Relaxed surfaces of PbIn2Ti3 (Pmma)

Miller indices refer to the conventional cell with roughly a = 4.3 Å, b = 4.3 Å, c = 13.0 Å. A slab's termination, or an adsorbate's site, needn't be the most stable one. Unless it was free, the lattice is the bulk crystal's, which may come from another functional.

A (001) slab (8 In, 4 Pb and 12 Ti atoms), relaxed in RPBE:
24
Lattice="4.3436 0 0 0 8.6354 0 0 0 25.6102" pbc="T T F"
Pb 1.086 0 7.166
Pb 1.086 4.318 7.166
Ti 3.258 2.159 7.609
Ti 3.258 6.477 7.609
In 3.258 0 9.599
Ti 1.086 2.159 9.622
In 3.258 4.318 9.599
Ti 1.086 6.477 9.622
In 1.086 0 11.739
Ti 3.258 2.159 11.73
In 1.086 4.318 11.739
Ti 3.258 6.477 11.73
In 3.258 0 13.871
Ti 1.086 2.159 13.88
In 3.258 4.318 13.871
Ti 1.086 6.477 13.88
In 1.086 0 16.011
Ti 3.258 2.159 15.988
In 1.086 4.318 16.011
Ti 3.258 6.477 15.988
Ti 1.086 2.159 18.002
Ti 1.086 6.477 18.002
Pb 3.258 0 18.445
Pb 3.258 4.318 18.445

A (001) slab with H added as an adsorbate (1 H, 16 In, 8 Pb and 24 Ti atoms, net moment 0.2 μB), relaxed in RPBE with the first 24 atoms held:
49
Lattice="-8.6872 0 0 -4.3436 -8.6354 0 0 0 25.6102" pbc="T T F"
Pb -7.601 -4.318 5.916
Pb -3.258 -4.318 5.916
Pb -7.601 0 5.916
Pb -3.258 0 5.916
Ti -9.773 -6.477 6.359
Ti -5.429 -6.477 6.359
Ti -5.429 -2.159 6.359
Ti -1.086 -2.159 6.359
In -9.773 -4.318 8.349
In -5.429 -4.318 8.349
In -5.429 0 8.349
In -1.086 0 8.349
Ti -7.601 -6.477 8.372
Ti -3.258 -6.477 8.372
Ti -7.601 -2.159 8.372
Ti -3.258 -2.159 8.372
Ti -9.773 -6.477 10.48
Ti -5.429 -6.477 10.48
In -7.601 -4.318 10.489
In -3.258 -4.318 10.489
Ti -5.429 -2.159 10.48
Ti -1.086 -2.159 10.48
In -7.601 0 10.489
In -3.258 0 10.489
In -5.429 -8.613 12.601
Ti -7.601 -6.475 12.634
Ti -3.258 -6.475 12.634
In -9.773 -4.34 12.602
In -5.429 -4.314 12.637
Ti -7.586 -2.16 12.619
Ti -3.273 -2.16 12.619
In -5.429 -0.004 12.634
Ti -1.086 -2.158 14.639
Ti -9.773 -6.495 14.746
Ti -5.43 -6.459 14.749
Ti -5.429 -2.159 14.749
In -7.616 -4.315 14.781
In -3.243 -4.315 14.781
In -7.616 -0.002 14.773
In -3.243 -0.002 14.773
H -1.086 -2.132 16.443
Ti -7.877 -2.151 16.735
Ti -2.982 -2.151 16.736
Ti -11.932 -6.483 16.764
Ti -7.615 -6.484 16.764
Pb -5.43 -4.231 17.177
Pb -5.43 -0.094 17.176
Pb -5.43 -8.413 17.371
Pb -9.773 -4.517 17.364

A (001) slab with H added as an adsorbate (1 H, 16 In, 8 Pb and 24 Ti atoms, net moment 0.1 μB), relaxed in RPBE with the first 24 atoms held:
49
Lattice="-8.6872 0 0 -4.3436 -8.6354 0 0 0 25.6102" pbc="T T F"
Pb -7.601 -4.318 5.916
Pb -3.258 -4.318 5.916
Pb -7.601 0 5.916
Pb -3.258 0 5.916
Ti -9.773 -6.477 6.359
Ti -5.429 -6.477 6.359
Ti -5.429 -2.159 6.359
Ti -1.086 -2.159 6.359
In -9.773 -4.318 8.349
In -5.429 -4.318 8.349
In -5.429 0 8.349
In -1.086 0 8.349
Ti -7.601 -6.477 8.372
Ti -3.258 -6.477 8.372
Ti -7.601 -2.159 8.372
Ti -3.258 -2.159 8.372
Ti -9.773 -6.477 10.48
Ti -5.429 -6.477 10.48
In -7.601 -4.318 10.489
In -3.258 -4.318 10.489
Ti -5.429 -2.159 10.48
Ti -1.086 -2.159 10.48
In -7.601 0 10.489
In -3.258 0 10.489
Ti -7.602 -6.481 12.627
Ti -3.258 -6.472 12.627
In -9.774 -4.318 12.622
In -5.429 -4.317 12.622
Ti -7.601 -2.159 12.622
Ti -3.258 -2.159 12.615
In -5.429 0 12.622
In -1.086 0.001 12.623
Ti -9.774 -6.477 14.727
Ti -5.43 -6.476 14.728
Ti -9.738 -2.159 14.729
Ti -5.465 -2.159 14.733
In -11.945 -8.628 14.768
In -7.601 -4.325 14.768
In -3.259 -4.289 14.773
In -3.258 -0.029 14.773
Ti -7.601 -6.483 16.737
Ti -3.256 -6.47 16.738
Ti -7.607 -2.159 16.755
Ti -3.257 -2.16 16.885
Pb -9.781 -4.318 17.204
Pb -5.424 -4.315 17.206
Pb -5.423 -0.004 17.206
Pb -1.094 -0.001 17.204
H -3.288 -2.157 18.642

A (001) slab with H added as an adsorbate (1 H, 16 In, 8 Pb and 24 Ti atoms, net moment 1.2 μB), relaxed in RPBE with the first 24 atoms held:
49
Lattice="-8.6872 0 0 -4.3436 -8.6354 0 0 0 25.6102" pbc="T T F"
Pb -7.601 -4.318 5.916
Pb -3.258 -4.318 5.916
Pb -7.601 0 5.916
Pb -3.258 0 5.916
Ti -9.773 -6.477 6.359
Ti -5.429 -6.477 6.359
Ti -5.429 -2.159 6.359
Ti -1.086 -2.159 6.359
In -9.773 -4.318 8.349
In -5.429 -4.318 8.349
In -5.429 0 8.349
In -1.086 0 8.349
Ti -7.601 -6.477 8.372
Ti -3.258 -6.477 8.372
Ti -7.601 -2.159 8.372
Ti -3.258 -2.159 8.372
Ti -9.773 -6.477 10.48
Ti -5.429 -6.477 10.48
In -7.601 -4.318 10.489
In -3.258 -4.318 10.489
Ti -5.429 -2.159 10.48
Ti -1.086 -2.159 10.48
In -7.601 0 10.489
In -3.258 0 10.489
In -9.774 -8.634 12.621
In -5.429 -8.634 12.621
Ti -7.601 -6.477 12.621
Ti -3.258 -6.474 12.618
In -9.772 -4.318 12.622
In -5.431 -4.318 12.622
Ti -7.601 -2.164 12.625
Ti -3.258 -2.153 12.622
Ti -9.814 -6.474 14.736
Ti -5.388 -6.474 14.736
Ti -5.429 -2.157 14.722
Ti -1.086 -2.157 14.722
In -7.601 -8.608 14.771
In -7.601 -4.343 14.774
In -3.258 -4.305 14.77
In -7.601 -0.007 14.767
Ti -7.601 -2.166 16.738
Ti -3.258 -6.473 16.761
Ti -3.258 -2.147 16.754
Ti -7.601 -6.475 16.873
Pb -9.766 -4.315 17.208
Pb -5.437 -4.315 17.208
Pb -5.431 -0.004 17.204
Pb -1.085 -0.004 17.204
H -7.601 -6.475 18.63

A (001) slab with N added as an adsorbate (16 In, 1 N, 8 Pb and 24 Ti atoms, net moment 0.4 μB), relaxed in RPBE with the first 24 atoms held:
49
Lattice="-8.6872 0 0 -4.3436 -8.6354 0 0 0 25.6102" pbc="T T F"
Pb -7.601 -4.318 5.916
Pb -3.258 -4.318 5.916
Pb -7.601 0 5.916
Pb -3.258 0 5.916
Ti -9.773 -6.477 6.359
Ti -5.429 -6.477 6.359
Ti -5.429 -2.159 6.359
Ti -1.086 -2.159 6.359
In -9.773 -4.318 8.349
In -5.429 -4.318 8.349
In -5.429 0 8.349
In -1.086 0 8.349
Ti -7.601 -6.477 8.372
Ti -3.258 -6.477 8.372
Ti -7.601 -2.159 8.372
Ti -3.258 -2.159 8.372
Ti -9.773 -6.477 10.48
Ti -5.429 -6.477 10.48
In -7.601 -4.318 10.489
In -3.258 -4.318 10.489
Ti -5.429 -2.159 10.48
Ti -1.086 -2.159 10.48
In -7.601 0 10.489
In -3.258 0 10.489
Ti -11.92 -6.477 12.609
Ti -7.626 -6.477 12.609
In -9.773 -4.315 12.625
In -5.429 -4.313 12.611
Ti -7.601 -2.159 12.63
Ti -3.258 -2.159 12.63
In -5.429 -0.003 12.625
In -1.086 -0.004 12.611
Ti -9.773 -6.477 14.694
Ti -5.429 -6.477 14.724
Ti -9.773 -2.165 14.734
Ti -5.429 -2.153 14.734
In -11.961 -8.631 14.774
In -7.585 -8.631 14.774
In -7.585 -4.322 14.774
In -3.274 -4.322 14.774
Ti -7.351 -6.477 16.737
Ti -3.508 -6.477 16.737
Ti -7.601 -2.159 16.728
Ti -3.258 -2.159 16.728
N -5.429 -6.477 16.837
Pb -9.773 -8.573 17.165
Pb -9.773 -4.38 17.165
Pb -5.429 -3.927 17.522
Pb -1.086 -0.39 17.522

A (001) slab with N added as an adsorbate (16 In, 1 N, 8 Pb and 24 Ti atoms, net moment 0.1 μB), relaxed in RPBE with the first 24 atoms held:
49
Lattice="-8.6872 0 0 -4.3436 -8.6354 0 0 0 25.6102" pbc="T T F"
Pb -7.601 -4.318 5.916
Pb -3.258 -4.318 5.916
Pb -7.601 0 5.916
Pb -3.258 0 5.916
Ti -9.773 -6.477 6.359
Ti -5.429 -6.477 6.359
Ti -5.429 -2.159 6.359
Ti -1.086 -2.159 6.359
In -9.773 -4.318 8.349
In -5.429 -4.318 8.349
In -5.429 0 8.349
In -1.086 0 8.349
Ti -7.601 -6.477 8.372
Ti -3.258 -6.477 8.372
Ti -7.601 -2.159 8.372
Ti -3.258 -2.159 8.372
Ti -9.773 -6.477 10.48
Ti -5.429 -6.477 10.48
In -7.601 -4.318 10.489
In -3.258 -4.318 10.489
Ti -5.429 -2.159 10.48
Ti -1.086 -2.159 10.48
In -7.601 0 10.489
In -3.258 0 10.489
In -5.429 -8.624 12.609
Ti -7.6 -6.459 12.627
Ti -3.259 -6.459 12.627
In -9.773 -4.316 12.612
In -5.429 -4.327 12.635
Ti -7.575 -2.177 12.611
Ti -3.283 -2.177 12.611
In -5.429 -0.006 12.615
Ti -9.773 -6.491 14.719
Ti -5.429 -6.466 14.731
Ti -5.429 -2.183 14.696
Ti -1.086 -2.149 14.712
In -7.618 0 14.734
In -3.241 0 14.734
In -7.618 -4.315 14.832
In -3.241 -4.315 14.832
Ti -11.745 -6.553 16.731
Ti -7.801 -6.553 16.731
Ti -7.867 -2.086 16.738
Ti -2.992 -2.086 16.738
N -1.086 -1.993 16.814
Pb -5.429 -4.328 17.203
Pb -5.429 -0.149 17.158
Pb -5.429 -8.044 17.544
Pb -9.773 -4.575 17.527

A (001) slab (16 In, 8 Pb and 24 Ti atoms), relaxed in RPBE with the first 24 atoms held:
48
Lattice="-8.6872 0 0 -4.3436 -8.6354 0 0 0 25.6102" pbc="T T F"
Pb -7.601 -4.318 5.916
Pb -3.258 -4.318 5.916
Pb -7.601 0 5.916
Pb -3.258 0 5.916
Ti -9.773 -6.477 6.359
Ti -5.429 -6.477 6.359
Ti -5.429 -2.159 6.359
Ti -1.086 -2.159 6.359
In -9.773 -4.318 8.349
In -5.429 -4.318 8.349
In -5.429 0 8.349
In -1.086 0 8.349
Ti -7.601 -6.477 8.372
Ti -3.258 -6.477 8.372
Ti -7.601 -2.159 8.372
Ti -3.258 -2.159 8.372
Ti -9.773 -6.477 10.48
Ti -5.429 -6.477 10.48
In -7.601 -4.318 10.489
In -3.258 -4.318 10.489
Ti -5.429 -2.159 10.48
Ti -1.086 -2.159 10.48
In -7.601 0 10.489
In -3.258 0 10.489
Ti -7.601 -6.477 12.628
Ti -3.258 -6.477 12.628
In -9.773 -4.318 12.619
In -5.429 -4.318 12.62
Ti -7.601 -2.158 12.628
Ti -3.258 -2.158 12.628
In -5.429 -0.001 12.62
In -1.086 0.001 12.62
Ti -9.773 -6.477 14.736
Ti -5.429 -6.476 14.734
Ti -5.429 -2.16 14.734
Ti -1.086 -2.158 14.736
In -7.6 -4.318 14.759
In -3.258 -4.318 14.759
In -7.602 0 14.76
In -3.257 0 14.76
Ti -11.937 -6.477 16.751
Ti -7.609 -6.477 16.751
Ti -7.606 -2.159 16.75
Ti -3.253 -2.159 16.75
Pb -5.429 -8.632 17.191
Pb -9.773 -4.317 17.192
Pb -5.429 -4.319 17.19
Pb -5.429 -0.004 17.191
